Relaxed surfaces of YCuSi (P63/mmc)

Miller indices refer to the conventional cell with roughly a = 4.1 Å, c = 7.4 Å. A slab's termination, or an adsorbate's site, needn't be the most stable one. Unless it was free, the lattice is the bulk crystal's, which may come from another functional.

A (11-20) slab (10 Cu, 10 Si and 10 Y atoms), relaxed in RPBE:
30
Lattice="7.2162 0 0 0 7.6644 0 0 0 23.6326" pbc="T T F"
Si 4.977 1.916 7.605
Si 2.239 5.748 7.605
Y 0 0 7.801
Cu 2.617 1.916 7.753
Y 0 3.832 7.801
Cu 4.599 5.748 7.753
Y 3.608 0 9.695
Si 1.182 1.916 9.726
Y 3.608 3.832 9.695
Si 6.034 5.748 9.726
Cu 5.998 1.916 9.776
Cu 1.218 5.748 9.776
Y 0 0 11.816
Cu 2.419 1.916 11.816
Si 4.807 1.916 11.816
Y 0 3.832 11.816
Si 2.41 5.748 11.816
Cu 4.798 5.748 11.816
Y 3.608 0 13.938
Si 1.182 1.916 13.906
Cu 5.998 1.916 13.856
Y 3.608 3.832 13.938
Cu 1.218 5.748 13.856
Si 6.034 5.748 13.906
Y 0 0 15.831
Y 0 3.832 15.831
Cu 2.617 1.916 15.88
Cu 4.599 5.748 15.88
Si 4.977 1.916 16.027
Si 2.239 5.748 16.027

A (11-20) slab with H added as an adsorbate (10 Cu, 1 H, 10 Si and 10 Y atoms), relaxed in RPBE with the first 18 atoms held:
31
Lattice="7.2162 0 0 0 7.6644 0 0 0 23.6326" pbc="T T F"
Si 4.977 1.916 6.355
Si 2.239 5.748 6.355
Cu 2.617 1.916 6.503
Cu 4.599 5.748 6.503
Y 0 0 6.551
Y 0 3.832 6.551
Y 3.608 0 8.445
Y 3.608 3.832 8.445
Si 1.182 1.916 8.476
Cu 5.998 1.916 8.526
Cu 1.218 5.748 8.526
Si 6.034 5.748 8.476
Y 0 0 10.566
Cu 2.419 1.916 10.566
Si 4.807 1.916 10.566
Y 0 3.832 10.566
Si 2.41 5.748 10.566
Cu 4.798 5.748 10.566
Si 1.192 1.916 12.586
Cu 5.999 1.916 12.628
Cu 1.196 5.749 12.61
Y 3.592 0.015 12.699
Y 3.591 3.817 12.698
Si 6.032 5.749 12.675
Y 0.04 0.087 14.632
Y 0.041 3.745 14.631
Cu 4.594 5.745 14.625
Si 4.874 1.919 14.741
Si 2.229 5.75 14.75
Cu 2.485 1.915 14.777
H 1.062 1.915 15.694

A (11-20) slab with H added as an adsorbate (10 Cu, 1 H, 10 Si and 10 Y atoms), relaxed in RPBE with the first 18 atoms held:
31
Lattice="7.2162 0 0 0 7.6644 0 0 0 23.6326" pbc="T T F"
Si 4.977 1.916 6.355
Si 2.239 5.748 6.355
Cu 2.617 1.916 6.503
Cu 4.599 5.748 6.503
Y 0 0 6.551
Y 0 3.832 6.551
Y 3.608 0 8.445
Y 3.608 3.832 8.445
Si 1.182 1.916 8.476
Cu 5.998 1.916 8.526
Cu 1.218 5.748 8.526
Si 6.034 5.748 8.476
Y 0 0 10.566
Cu 2.419 1.916 10.566
Si 4.807 1.916 10.566
Y 0 3.832 10.566
Si 2.41 5.748 10.566
Cu 4.798 5.748 10.566
Y 3.577 3.813 12.511
Si 1.185 1.931 12.643
Cu 5.98 1.963 12.639
Cu 1.224 5.763 12.632
Si 6.028 5.796 12.711
Y 3.631 7.617 12.743
Y 7.215 0.077 14.562
Cu 2.633 1.936 14.607
Y 0.113 3.862 14.592
Cu 4.591 5.107 14.68
Si 4.949 2.325 14.83
Si 2.298 5.819 14.848
H 2.349 7.476 14.851
